Relaxed structures from a DFT study of Ni on Mo's site in free-standing monolayer 2H-MoSe2

They can include metastable forms and reference structures, such as a clean host or a free molecule. Learned potentials proposed many of the starting structures, and made any amorphous part.

A slab (Mo35NiSe72, charge +2), relaxed in r2SCAN+rVV10:
108
Lattice="19.822 0 0 -9.911 17.1663 0 0 0 19" pbc="T T F"
Se 3.359 1.939 7.671
Se 6.643 1.919 7.725
Se 9.929 1.914 7.748
Se 0.03 1.988 7.663
Se -1.66 4.789 7.719
Se 1.675 4.824 7.696
Se 4.983 4.794 7.727
Se 8.277 4.779 7.746
Se -0.003 7.642 7.739
Se 3.315 7.645 7.74
Se -1.655 10.487 7.747
Se -6.593 13.333 7.716
Se -3.294 13.342 7.736
Se -8.172 16.196 7.664
Se -4.894 16.205 7.692
Se -1.631 16.214 7.737
Se 16.526 1.836 7.808
Se 13.227 1.904 7.771
Se 14.864 4.746 7.764
Se 11.571 4.769 7.759
Se -3.313 7.625 7.754
Se 6.622 7.642 7.751
Se 9.915 7.636 7.759
Se 13.211 7.627 7.755
Se -4.963 10.484 7.752
Se 1.653 10.493 7.752
Se 4.96 10.497 7.763
Se 8.263 10.502 7.773
Se 11.541 10.499 7.763
Se 0.005 13.349 7.75
Se 3.31 13.354 7.776
Se 6.611 13.375 7.826
Se 9.853 13.392 7.805
Se 1.661 16.212 7.761
Se 4.979 16.203 7.826
Se 8.373 16.277 8.043
Ni 0.408 0.235 9.133
Mo 3.358 0.01 9.32
Mo 1.687 2.899 9.321
Mo 6.62 0.01 9.384
Mo 9.912 0.006 9.408
Mo 13.2 0.004 9.438
Mo 14.877 2.848 9.443
Mo -1.655 2.89 9.375
Mo 4.978 2.873 9.369
Mo 8.273 2.868 9.402
Mo 11.57 2.862 9.42
Mo 0.008 5.718 9.383
Mo 3.318 5.726 9.387
Mo 6.62 5.729 9.403
Mo 9.919 5.726 9.415
Mo 13.221 5.723 9.419
Mo 16.521 5.707 9.408
Mo -1.655 8.58 9.407
Mo 1.653 8.578 9.404
Mo 4.962 8.58 9.412
Mo 8.264 8.588 9.422
Mo 11.566 8.588 9.419
Mo 14.859 8.579 9.414
Mo -3.308 11.442 9.405
Mo -0.006 11.44 9.41
Mo 3.297 11.437 9.423
Mo 6.604 11.429 9.44
Mo 9.906 11.461 9.443
Mo 13.204 11.454 9.406
Mo -8.236 14.284 9.373
Mo -4.954 14.315 9.38
Mo -1.654 14.308 9.4
Mo 1.643 14.302 9.421
Mo 4.932 14.292 9.475
Mo 8.198 14.279 9.578
Mo 6.556 17.124 9.578
Se 0.016 1.795 10.876
Se -8.345 16.28 10.874
Se 3.311 1.91 10.999
Se 6.611 1.916 11.048
Se 1.662 4.753 11.033
Se 4.965 4.766 11.049
Se -4.96 16.228 11.031
Se 9.909 1.912 11.071
Se 13.208 1.915 11.094
Se 16.549 1.926 11.127
Se -1.625 4.769 11.056
Se 8.265 4.771 11.068
Se 11.566 4.772 11.078
Se 14.872 4.772 11.083
Se -3.303 7.622 11.068
Se 0.002 7.618 11.057
Se 3.305 7.619 11.061
Se 6.611 7.624 11.074
Se 9.917 7.629 11.078
Se 13.216 7.63 11.08
Se -4.961 10.495 11.066
Se -1.659 10.487 11.068
Se 1.639 10.477 11.072
Se 4.941 10.467 11.085
Se 8.264 10.481 11.096
Se 11.57 10.493 11.082
Se -0.018 13.348 11.07
Se 3.261 13.327 11.101
Se -6.592 13.374 11.053
Se -3.311 13.359 11.053
Se 9.942 13.37 11.128
Se -1.659 16.218 11.058
Se 1.624 16.211 11.082
Se 6.53 13.271 11.157
Se 4.847 16.185 11.156
Se 8.003 16.064 11.337

A slab (Mo35NiSe72, charge +2, net moment 2 μB), relaxed in r2SCAN+rVV10:
108
Lattice="19.822 0 0 -9.911 17.1663 0 0 0 19" pbc="T T F"
Se 3.324 1.923 7.778
Se 6.62 1.913 7.805
Se 9.92 1.907 7.817
Se 13.224 1.901 7.831
Se 16.532 1.869 7.832
Se 0.024 2.01 7.776
Se -1.655 4.807 7.787
Se 1.672 4.835 7.774
Se 4.972 4.782 7.801
Se 8.268 4.767 7.814
Se 11.566 4.76 7.82
Se 14.864 4.754 7.814
Se -3.311 7.634 7.811
Se 3.315 7.649 7.81
Se 6.613 7.629 7.816
Se 9.911 7.62 7.818
Se 13.212 7.619 7.812
Se 0.001 7.656 7.803
Se -4.962 10.487 7.812
Se -1.655 10.501 7.812
Se 1.655 10.503 7.819
Se 4.959 10.494 7.828
Se 8.251 10.474 7.831
Se 11.557 10.473 7.819
Se -6.609 13.342 7.79
Se 6.602 13.348 7.841
Se 9.881 13.321 7.833
Se -3.307 13.356 7.814
Se 0.002 13.36 7.82
Se 3.309 13.356 7.843
Se -8.285 16.219 7.834
Se -4.947 16.209 7.787
Se -1.649 16.22 7.817
Se 1.663 16.218 7.835
Se 4.967 16.196 7.847
Se 8.388 16.259 8.063
Ni 0.281 0.286 9.329
Mo 3.322 0.003 9.437
Mo 1.673 2.933 9.424
Mo 6.594 0.007 9.465
Mo 9.91 0.01 9.482
Mo 13.228 0.003 9.501
Mo -1.658 2.916 9.452
Mo 4.961 2.872 9.455
Mo 8.265 2.86 9.473
Mo 11.567 2.855 9.484
Mo 14.88 2.855 9.486
Mo 0.007 5.74 9.454
Mo 3.317 5.734 9.461
Mo 6.613 5.72 9.472
Mo 9.915 5.716 9.478
Mo 13.221 5.716 9.476
Mo 16.516 5.717 9.466
Mo -1.655 8.589 9.468
Mo 1.654 8.59 9.471
Mo 4.962 8.582 9.479
Mo 8.26 8.569 9.484
Mo 11.566 8.568 9.477
Mo 14.859 8.579 9.471
Mo -3.313 11.446 9.47
Mo 3.305 11.441 9.489
Mo 6.603 11.433 9.499
Mo 9.908 11.417 9.49
Mo 13.208 11.444 9.471
Mo -0.004 11.451 9.477
Mo 11.556 14.232 9.465
Mo -4.975 14.315 9.463
Mo -1.657 14.312 9.474
Mo 1.648 14.309 9.49
Mo 4.963 14.303 9.516
Mo 6.564 17.143 9.542
Mo 8.234 14.21 9.551
Se 0.012 1.909 11.016
Se -8.384 16.255 10.989
Se 3.295 1.915 11.097
Se 6.602 1.913 11.124
Se 9.909 1.911 11.143
Se -1.64 4.8 11.125
Se 1.661 4.797 11.12
Se 4.96 4.769 11.125
Se 8.262 4.765 11.135
Se 11.567 4.767 11.138
Se 14.871 4.769 11.138
Se -3.306 7.63 11.126
Se -0.001 7.641 11.125
Se 3.305 7.632 11.131
Se 6.608 7.618 11.14
Se 9.916 7.616 11.14
Se 13.218 7.621 11.137
Se -4.961 10.489 11.13
Se -1.66 10.495 11.131
Se 1.644 10.49 11.138
Se 11.573 10.468 11.139
Se -6.604 13.353 11.14
Se -3.317 13.359 11.124
Se -0.013 13.355 11.141
Se -4.979 16.219 11.124
Se -1.666 16.22 11.131
Se 1.642 16.218 11.147
Se 13.219 1.917 11.151
Se 16.546 1.913 11.153
Se 4.948 10.474 11.15
Se 8.257 10.461 11.151
Se 3.287 13.343 11.154
Se 6.57 13.304 11.205
Se 9.927 13.304 11.17
Se 8.164 16.116 11.226
Se 4.924 16.194 11.197

A slab (Mo35NiSe72, charge +2, net moment 2 μB), relaxed in r2SCAN+rVV10:
108
Lattice="19.822 0 0 -9.911 17.1663 0 0 0 19" pbc="T T F"
Se 3.299 1.904 7.848
Se 9.908 1.912 7.844
Se 13.212 1.915 7.835
Se 16.531 1.905 7.837
Se -1.653 4.785 7.842
Se 1.658 4.786 7.848
Se 8.26 4.769 7.85
Se 11.56 4.77 7.844
Se 14.862 4.769 7.839
Se -3.307 7.631 7.845
Se 0.001 7.633 7.847
Se 6.61 7.624 7.847
Se 9.911 7.625 7.845
Se 13.212 7.628 7.842
Se -4.955 10.486 7.846
Se -1.653 10.489 7.847
Se 1.651 10.487 7.845
Se 4.956 10.482 7.842
Se 8.263 10.482 7.838
Se 11.561 10.484 7.84
Se -6.588 13.335 7.836
Se -3.299 13.349 7.846
Se 3.296 13.346 7.836
Se 6.59 13.332 7.825
Se -0.003 13.352 7.844
Se 9.913 13.355 7.825
Se -8.228 16.192 7.847
Se -4.936 16.208 7.843
Se -1.651 16.217 7.848
Se 1.646 16.216 7.839
Se 4.938 16.208 7.826
Se 8.245 16.199 7.847
Se 0.005 1.909 7.884
Se 6.608 1.913 7.851
Se 4.961 4.766 7.852
Se 3.308 7.626 7.85
Ni -0.001 -0.001 9.521
Mo 6.61 0.007 9.51
Mo 9.912 0.007 9.504
Mo 13.214 0.008 9.493
Mo -1.655 2.888 9.507
Mo 1.653 2.886 9.508
Mo 4.952 2.858 9.514
Mo 8.26 2.862 9.51
Mo 11.563 2.862 9.501
Mo 14.871 2.859 9.497
Mo 0 5.726 9.509
Mo 3.312 5.719 9.513
Mo 6.609 5.721 9.512
Mo 9.912 5.722 9.507
Mo 13.214 5.722 9.502
Mo 16.511 5.72 9.502
Mo -1.653 8.582 9.506
Mo 1.654 8.581 9.507
Mo 4.961 8.579 9.507
Mo 8.26 8.581 9.505
Mo 11.562 8.581 9.504
Mo 14.861 8.58 9.504
Mo -3.305 11.443 9.506
Mo 0 11.444 9.505
Mo 3.306 11.443 9.5
Mo 6.613 11.438 9.497
Mo 9.91 11.448 9.496
Mo 13.209 11.438 9.503
Mo -8.238 14.284 9.489
Mo -4.953 14.303 9.504
Mo -1.652 14.307 9.506
Mo 1.653 14.307 9.498
Mo 4.953 14.304 9.489
Mo 8.236 14.287 9.482
Mo -6.581 17.154 9.506
Mo 6.582 17.155 9.491
Se -0.006 1.927 11.15
Se -8.266 16.212 11.112
Se 8.25 16.209 11.113
Se 3.294 1.9 11.172
Se 6.611 1.911 11.173
Se 9.915 1.91 11.166
Se 13.216 1.91 11.157
Se 16.523 1.899 11.16
Se -1.659 4.787 11.17
Se 1.654 4.784 11.174
Se 4.961 4.767 11.175
Se 8.264 4.77 11.17
Se 11.564 4.768 11.163
Se 14.862 4.764 11.162
Se -3.309 7.629 11.163
Se -0.001 7.635 11.168
Se 3.308 7.632 11.168
Se 6.612 7.63 11.169
Se 9.912 7.628 11.165
Se 13.211 7.627 11.165
Se -4.958 10.486 11.164
Se -1.652 10.49 11.165
Se 1.655 10.492 11.163
Se 4.959 10.49 11.16
Se 8.263 10.49 11.16
Se 11.556 10.488 11.162
Se -6.6 13.34 11.164
Se -3.3 13.349 11.166
Se 6.596 13.343 11.154
Se 0.003 13.354 11.162
Se 3.303 13.352 11.156
Se 9.905 13.364 11.152
Se -4.938 16.205 11.171
Se -1.646 16.215 11.166
Se 1.654 16.216 11.157
Se 4.939 16.206 11.154

A slab (Mo35NiSe72, net moment 2 μB), relaxed in r2SCAN+rVV10:
108
Lattice="19.822 0 0 -9.911 17.1663 0 0 0 19" pbc="T T F"
Se 3.337 1.924 7.694
Se 6.63 1.909 7.745
Se 0.006 2.002 7.675
Se -1.666 4.808 7.72
Se 1.664 4.83 7.707
Se 4.969 4.787 7.746
Se -6.581 13.32 7.723
Se -8.171 16.167 7.679
Se -4.893 16.191 7.706
Se 9.922 1.908 7.765
Se 13.219 1.901 7.781
Se 16.508 1.851 7.812
Se 8.267 4.774 7.764
Se 11.566 4.768 7.772
Se 14.863 4.757 7.776
Se -3.311 7.635 7.764
Se -0.002 7.648 7.755
Se 3.31 7.646 7.757
Se 6.613 7.639 7.768
Se 9.911 7.634 7.773
Se 13.211 7.629 7.77
Se -4.954 10.482 7.765
Se -1.651 10.491 7.762
Se 1.655 10.497 7.766
Se 4.957 10.5 7.775
Se 8.255 10.498 7.785
Se 11.55 10.495 7.778
Se -3.288 13.34 7.755
Se 0.009 13.349 7.765
Se 3.315 13.357 7.788
Se 6.622 13.385 7.831
Se 9.856 13.371 7.813
Se -1.632 16.209 7.755
Se 1.662 16.209 7.773
Se 4.993 16.208 7.829
Se 8.455 16.325 8.081
Ni 0.49 0.281 9.145
Mo 1.663 2.916 9.33
Mo -6.548 17.146 9.331
Mo 9.912 0 9.422
Mo 4.965 2.865 9.383
Mo 8.264 2.862 9.416
Mo 11.564 2.861 9.431
Mo 14.862 2.858 9.446
Mo 18.128 2.928 9.385
Mo -3.3 5.728 9.419
Mo 0.002 5.726 9.394
Mo 3.305 5.729 9.402
Mo 6.61 5.725 9.417
Mo 9.913 5.724 9.427
Mo 13.215 5.724 9.428
Mo -1.655 8.586 9.419
Mo 1.653 8.586 9.417
Mo 4.955 8.583 9.425
Mo 8.259 8.584 9.433
Mo 11.564 8.584 9.43
Mo 14.865 8.582 9.425
Mo -6.6 11.445 9.421
Mo -3.302 11.439 9.419
Mo -0.002 11.442 9.423
Mo 3.299 11.44 9.434
Mo 6.596 11.435 9.447
Mo 9.905 11.444 9.449
Mo 11.599 14.233 9.388
Mo -4.949 14.306 9.395
Mo -1.647 14.304 9.416
Mo 1.647 14.302 9.432
Mo -3.294 17.164 9.401
Mo 3.291 17.162 9.445
Mo 4.943 14.298 9.479
Mo 8.226 14.279 9.567
Mo 6.569 17.15 9.563
Se -0.013 1.788 10.864
Se -8.365 16.26 10.865
Se 3.284 1.895 10.998
Se 1.647 4.752 11.047
Se -4.966 16.216 11.05
Se 6.598 1.908 11.058
Se 9.906 1.908 11.081
Se 13.206 1.909 11.098
Se 16.533 1.94 11.12
Se -1.634 4.785 11.077
Se 4.951 4.758 11.059
Se 8.257 4.767 11.078
Se 11.562 4.77 11.086
Se 14.87 4.779 11.086
Se -3.302 7.631 11.08
Se 0.002 7.623 11.066
Se 3.3 7.621 11.073
Se 6.605 7.624 11.083
Se 9.912 7.628 11.087
Se 13.216 7.63 11.087
Se -4.953 10.491 11.081
Se -1.654 10.489 11.08
Se 1.644 10.483 11.083
Se 4.942 10.475 11.093
Se 8.256 10.482 11.101
Se 11.574 10.489 11.088
Se -0.01 13.348 11.082
Se 3.274 13.335 11.105
Se 9.945 13.349 11.125
Se -6.583 13.359 11.078
Se -3.306 13.355 11.066
Se -1.657 16.213 11.072
Se 1.633 16.209 11.091
Se 6.555 13.3 11.156
Se 4.886 16.194 11.154
Se 8.072 16.103 11.325

A slab (Mo35NiSe72), relaxed in r2SCAN+rVV10:
108
Lattice="19.822 0 0 -9.911 17.1663 0 0 0 19" pbc="T T F"
Se 8.073 16.101 7.664
Se 6.558 13.289 7.823
Se 9.951 13.339 7.849
Se 4.878 16.199 7.823
Se 9.899 1.908 7.917
Se 13.198 1.911 7.879
Se 16.534 1.946 7.85
Se -1.628 4.781 7.933
Se 8.254 4.764 7.927
Se 11.561 4.772 7.906
Se 14.872 4.778 7.905
Se -3.3 7.63 7.919
Se 0.001 7.625 7.939
Se 3.3 7.621 7.932
Se 6.603 7.617 7.917
Se 9.914 7.624 7.906
Se 13.218 7.63 7.906
Se -4.954 10.493 7.919
Se -1.658 10.487 7.922
Se 1.637 10.479 7.914
Se 4.936 10.468 7.892
Se 8.254 10.471 7.879
Se 11.575 10.488 7.905
Se -0.018 13.345 7.914
Se 3.267 13.33 7.872
Se -6.588 13.366 7.933
Se -3.308 13.355 7.939
Se -1.662 16.214 7.933
Se 1.624 16.207 7.893
Se 3.286 1.898 8.029
Se 6.595 1.91 7.956
Se 1.659 4.771 7.959
Se 4.952 4.756 7.956
Se -4.954 16.218 7.959
Se 0.014 1.817 8.142
Se -8.344 16.272 8.146
Mo 8.241 14.29 9.406
Mo 6.591 17.151 9.403
Mo 13.197 -0.001 9.531
Mo 14.862 2.844 9.533
Mo 6.597 11.427 9.531
Mo 9.895 11.444 9.533
Mo 4.937 14.293 9.492
Mo 6.621 -0.001 9.612
Mo 9.914 -0.001 9.573
Mo 4.969 2.869 9.637
Mo 8.266 2.862 9.591
Mo 11.566 2.861 9.559
Mo 18.112 2.901 9.603
Mo -3.299 5.723 9.577
Mo 0.01 5.732 9.613
Mo 3.311 5.736 9.612
Mo 6.612 5.726 9.591
Mo 9.915 5.723 9.57
Mo 13.217 5.722 9.563
Mo -1.657 8.586 9.584
Mo 1.652 8.588 9.587
Mo 4.956 8.586 9.573
Mo 8.261 8.583 9.558
Mo 11.565 8.582 9.563
Mo 14.864 8.581 9.572
Mo -6.604 11.447 9.577
Mo -3.305 11.439 9.584
Mo -0.005 11.442 9.576
Mo 3.297 11.442 9.553
Mo 11.561 14.231 9.601
Mo -4.945 14.31 9.612
Mo -1.648 14.303 9.587
Mo 1.647 14.3 9.553
Mo 1.658 2.946 9.683
Mo -6.535 17.129 9.682
Ni 0.544 0.323 9.85
Se 8.462 16.325 10.87
Se 6.626 13.386 11.135
Se 4.998 16.21 11.134
Se 16.506 1.846 11.177
Se 9.931 1.906 11.232
Se 13.221 1.894 11.202
Se 14.862 4.743 11.211
Se 8.275 4.777 11.241
Se 11.57 4.765 11.221
Se -3.314 7.629 11.235
Se 6.617 7.646 11.232
Se 9.913 7.635 11.221
Se 13.21 7.625 11.225
Se -4.962 10.482 11.235
Se -1.652 10.491 11.241
Se 1.658 10.505 11.231
Se 4.96 10.509 11.214
Se 8.251 10.499 11.201
Se 11.54 10.496 11.211
Se 0.015 13.35 11.231
Se 3.32 13.361 11.194
Se 9.851 13.364 11.179
Se -1.622 16.208 11.25
Se 1.671 16.207 11.213
Se 3.333 1.924 11.315
Se 6.638 1.911 11.27
Se 0.011 2.029 11.336
Se -1.668 4.79 11.265
Se 1.669 4.849 11.31
Se 4.975 4.793 11.27
Se -0.005 7.653 11.252
Se 3.315 7.659 11.25
Se -6.601 13.328 11.264
Se -3.288 13.337 11.251
Se -8.158 16.164 11.331
Se -4.882 16.187 11.309

A slab (Mo35NiSe72, net moment 4 μB), relaxed in r2SCAN+rVV10:
108
Lattice="19.822 0 0 -9.911 17.1663 0 0 0 19" pbc="T T F"
Se 3.322 1.918 7.841
Se 6.618 1.909 7.844
Se 9.915 1.908 7.842
Se 13.214 1.904 7.843
Se -1.645 4.79 7.824
Se 1.655 4.788 7.828
Se 4.963 4.776 7.844
Se 8.264 4.771 7.843
Se 11.566 4.769 7.844
Se 14.869 4.768 7.844
Se -3.305 7.631 7.843
Se 0.001 7.635 7.845
Se 3.305 7.632 7.842
Se 6.61 7.632 7.842
Se 9.913 7.632 7.844
Se 13.215 7.629 7.842
Se -4.954 10.488 7.843
Se -1.653 10.489 7.841
Se 1.647 10.489 7.841
Se 4.949 10.484 7.841
Se 8.257 10.491 7.844
Se 11.564 10.492 7.844
Se -6.585 13.346 7.824
Se -3.298 13.349 7.845
Se -0.004 13.348 7.841
Se 3.291 13.344 7.844
Se 6.576 13.335 7.823
Se -4.937 16.205 7.828
Se -1.648 16.212 7.842
Se 1.644 16.209 7.841
Se 4.926 16.193 7.823
Se 0.008 1.879 7.915
Se 16.524 1.898 7.85
Se 9.906 13.36 7.85
Se -8.279 16.233 7.915
Se 8.261 16.213 7.914
Mo 3.373 0.012 9.501
Mo 9.91 0 9.5
Ni 0.232 0.133 9.501
Mo -1.675 2.923 9.501
Mo 1.697 2.914 9.501
Mo 4.971 2.869 9.501
Mo 8.267 2.863 9.5
Mo 11.565 2.86 9.5
Mo 14.864 2.861 9.5
Mo -3.297 5.724 9.5
Mo 0.002 5.725 9.501
Mo 3.304 5.729 9.501
Mo 6.613 5.728 9.5
Mo 9.915 5.724 9.5
Mo 13.218 5.724 9.5
Mo -4.957 8.582 9.5
Mo -1.654 8.586 9.5
Mo 1.653 8.585 9.5
Mo 4.956 8.581 9.5
Mo 8.259 8.585 9.5
Mo 11.567 8.585 9.5
Mo -6.602 11.448 9.5
Mo -3.302 11.441 9.5
Mo -0.003 11.442 9.5
Mo 3.297 11.437 9.5
Mo 6.595 11.439 9.5
Mo 9.91 11.442 9.5
Mo 8.203 14.245 9.5
Mo -8.217 14.253 9.5
Mo -4.951 14.305 9.5
Mo -1.649 14.305 9.5
Mo 1.642 14.302 9.5
Mo 4.943 14.298 9.5
Mo 6.527 17.147 9.5
Mo -3.297 17.162 9.501
Mo 3.294 17.157 9.5
Se 0.008 1.88 11.086
Se -8.279 16.233 11.086
Se 8.262 16.214 11.085
Se 3.322 1.918 11.16
Se 6.618 1.909 11.157
Se 9.915 1.908 11.159
Se 13.214 1.904 11.157
Se 16.523 1.898 11.15
Se -1.646 4.79 11.177
Se 1.655 4.788 11.173
Se 4.963 4.776 11.157
Se 8.264 4.771 11.157
Se 11.566 4.769 11.157
Se 14.869 4.768 11.157
Se -3.305 7.631 11.157
Se 0 7.635 11.156
Se 3.305 7.632 11.159
Se 6.61 7.632 11.159
Se 9.913 7.632 11.157
Se 13.215 7.629 11.159
Se -4.954 10.488 11.157
Se -1.653 10.49 11.16
Se 1.647 10.489 11.16
Se 4.949 10.485 11.159
Se 8.257 10.491 11.157
Se 11.564 10.492 11.157
Se -6.585 13.345 11.177
Se -3.298 13.348 11.156
Se -0.003 13.348 11.16
Se 3.291 13.344 11.156
Se 6.576 13.335 11.177
Se 9.905 13.36 11.15
Se -4.937 16.205 11.173
Se -1.648 16.212 11.159
Se 1.644 16.209 11.159
Se 4.926 16.193 11.177

A slab (Mo35NiSe72, net moment 2 μB), relaxed in r2SCAN+rVV10:
108
Lattice="19.822 0 0 -9.911 17.1663 0 0 0 19" pbc="T T F"
Se 3.324 1.916 7.84
Se 6.618 1.909 7.843
Se 9.914 1.908 7.842
Se 13.211 1.905 7.843
Se 16.52 1.902 7.849
Se -1.645 4.792 7.822
Se 1.655 4.785 7.828
Se 4.962 4.776 7.844
Se 8.263 4.772 7.843
Se 11.565 4.77 7.844
Se 14.867 4.77 7.844
Se -3.305 7.631 7.843
Se 0.001 7.634 7.845
Se 3.305 7.632 7.841
Se 6.61 7.633 7.842
Se 9.913 7.633 7.844
Se 13.215 7.63 7.841
Se -4.953 10.487 7.843
Se -1.651 10.488 7.84
Se 1.648 10.488 7.84
Se 4.949 10.485 7.841
Se 8.257 10.493 7.844
Se 11.564 10.493 7.844
Se -6.581 13.343 7.823
Se -3.295 13.347 7.844
Se -0.002 13.347 7.84
Se 3.291 13.343 7.844
Se 6.575 13.336 7.822
Se -4.933 16.205 7.829
Se -1.647 16.211 7.841
Se 1.643 16.209 7.841
Se 4.923 16.193 7.821
Se 0.002 1.875 7.92
Se 9.907 13.363 7.851
Se -8.267 16.227 7.909
Se 8.266 16.219 7.924
Mo 3.374 0.011 9.5
Mo 9.91 0 9.5
Ni 0.273 0.138 9.5
Mo -1.682 2.928 9.5
Mo 1.7 2.912 9.5
Mo 4.97 2.869 9.5
Mo 8.267 2.863 9.5
Mo 11.563 2.861 9.5
Mo 14.86 2.862 9.5
Mo -3.297 5.723 9.5
Mo 0.001 5.724 9.5
Mo 3.303 5.729 9.5
Mo 6.612 5.728 9.5
Mo 9.914 5.725 9.5
Mo 13.217 5.726 9.5
Mo -4.956 8.581 9.5
Mo -1.653 8.585 9.5
Mo 1.654 8.585 9.5
Mo 4.955 8.582 9.5
Mo 8.259 8.586 9.5
Mo 11.566 8.586 9.5
Mo -6.6 11.446 9.5
Mo -3.3 11.439 9.5
Mo -0.002 11.441 9.5
Mo 3.297 11.437 9.5
Mo 6.594 11.441 9.5
Mo 9.911 11.443 9.5
Mo 8.2 14.244 9.5
Mo -8.211 14.252 9.5
Mo -4.947 14.303 9.5
Mo -1.647 14.304 9.5
Mo 1.643 14.302 9.5
Mo 4.943 14.299 9.5
Mo -3.294 17.162 9.5
Mo 3.292 17.158 9.5
Mo 6.516 17.152 9.5
Se 0.002 1.875 11.081
Se 9.907 13.363 11.149
Se -8.266 16.227 11.091
Se 8.267 16.22 11.075
Se 3.324 1.916 11.16
Se 6.619 1.909 11.156
Se 9.914 1.908 11.158
Se 13.211 1.905 11.157
Se 16.52 1.902 11.151
Se -1.645 4.792 11.178
Se 1.655 4.785 11.172
Se 4.962 4.776 11.156
Se 8.263 4.772 11.157
Se 11.565 4.77 11.156
Se 14.866 4.77 11.156
Se -3.305 7.631 11.157
Se 0.001 7.634 11.155
Se 3.305 7.632 11.159
Se 6.61 7.633 11.158
Se 9.913 7.633 11.156
Se 13.215 7.63 11.159
Se -4.953 10.487 11.157
Se -1.651 10.488 11.159
Se 1.648 10.488 11.159
Se 4.949 10.485 11.159
Se 8.257 10.493 11.156
Se 11.564 10.493 11.156
Se -6.581 13.343 11.177
Se -3.295 13.347 11.156
Se -0.002 13.347 11.16
Se 3.291 13.343 11.156
Se 6.575 13.336 11.178
Se -4.933 16.205 11.171
Se -1.647 16.211 11.159
Se 1.643 16.209 11.159
Se 4.923 16.193 11.179

A slab (Mo35NiSe72, net moment 2 μB), relaxed in r2SCAN+rVV10:
108
Lattice="19.822 0 0 -9.911 17.1663 0 0 0 19" pbc="T T F"
Se 3.316 1.904 7.84
Se 6.616 1.909 7.842
Se 9.91 1.911 7.842
Se 13.205 1.911 7.843
Se 16.504 1.907 7.843
Se -1.651 4.771 7.828
Se 1.648 4.759 7.834
Se 4.958 4.772 7.843
Se 8.26 4.774 7.843
Se 11.56 4.775 7.843
Se 14.862 4.775 7.842
Se -3.303 7.627 7.842
Se 0.001 7.621 7.845
Se 3.304 7.624 7.842
Se 6.61 7.635 7.842
Se 9.911 7.638 7.843
Se 13.212 7.636 7.842
Se -4.949 10.486 7.842
Se -1.647 10.483 7.841
Se 1.651 10.482 7.841
Se 4.953 10.486 7.842
Se 8.263 10.504 7.844
Se 11.561 10.503 7.843
Se -6.58 13.341 7.837
Se -3.289 13.342 7.842
Se 0.002 13.344 7.841
Se 3.293 13.343 7.842
Se 6.587 13.345 7.838
Se -4.915 16.201 7.832
Se -1.64 16.208 7.84
Se 1.642 16.209 7.84
Se 4.916 16.201 7.828
Se -0.01 1.817 7.911
Se 9.912 13.391 7.855
Se -8.202 16.206 7.855
Se 8.213 16.217 7.865
Mo 3.379 0.002 9.499
Mo 9.911 0 9.5
Mo 16.43 0.004 9.5
Mo 1.68 2.871 9.499
Mo 4.965 2.864 9.5
Mo 8.263 2.865 9.5
Mo 11.558 2.865 9.5
Mo 14.854 2.869 9.5
Mo 18.141 2.894 9.499
Mo -3.302 5.722 9.5
Mo -0.002 5.708 9.499
Mo 3.3 5.719 9.5
Mo 6.609 5.728 9.5
Mo 9.91 5.73 9.5
Mo 13.211 5.73 9.5
Mo -4.955 8.581 9.5
Mo -1.651 8.578 9.5
Mo 1.654 8.577 9.5
Mo 4.955 8.58 9.5
Mo 8.26 8.594 9.5
Mo 11.562 8.594 9.5
Mo -6.599 11.441 9.5
Mo -3.295 11.437 9.5
Mo 0.002 11.437 9.5
Mo 3.299 11.437 9.5
Mo 6.602 11.444 9.5
Mo 9.913 11.464 9.5
Mo -8.203 14.311 9.501
Mo -4.934 14.298 9.5
Mo -1.643 14.301 9.5
Mo 1.646 14.301 9.5
Mo 4.939 14.302 9.5
Mo 8.211 14.312 9.5
Ni 9.949 16.952 9.5
Mo -3.282 17.163 9.5
Mo 3.285 17.163 9.5
Se -0.008 1.816 11.086
Se 9.912 13.391 11.145
Se -8.202 16.205 11.146
Se 8.213 16.218 11.132
Se 3.316 1.903 11.158
Se 6.616 1.909 11.157
Se 9.91 1.91 11.158
Se 13.205 1.911 11.157
Se 16.505 1.907 11.156
Se -1.651 4.77 11.171
Se 1.648 4.759 11.165
Se 4.958 4.772 11.156
Se 8.26 4.774 11.157
Se 11.56 4.775 11.157
Se 14.862 4.776 11.158
Se -3.303 7.627 11.158
Se 0.001 7.62 11.154
Se 3.303 7.624 11.158
Se 6.61 7.634 11.158
Se 9.91 7.638 11.157
Se 13.212 7.636 11.158
Se -4.949 10.486 11.158
Se -1.647 10.482 11.159
Se 1.651 10.482 11.159
Se 4.952 10.486 11.158
Se 8.263 10.504 11.157
Se 11.561 10.503 11.158
Se -6.58 13.34 11.163
Se -3.289 13.342 11.159
Se 0.002 13.344 11.159
Se 3.293 13.343 11.158
Se 6.587 13.346 11.162
Se -4.916 16.201 11.167
Se -1.64 16.208 11.16
Se 1.642 16.209 11.16
Se 4.915 16.2 11.172
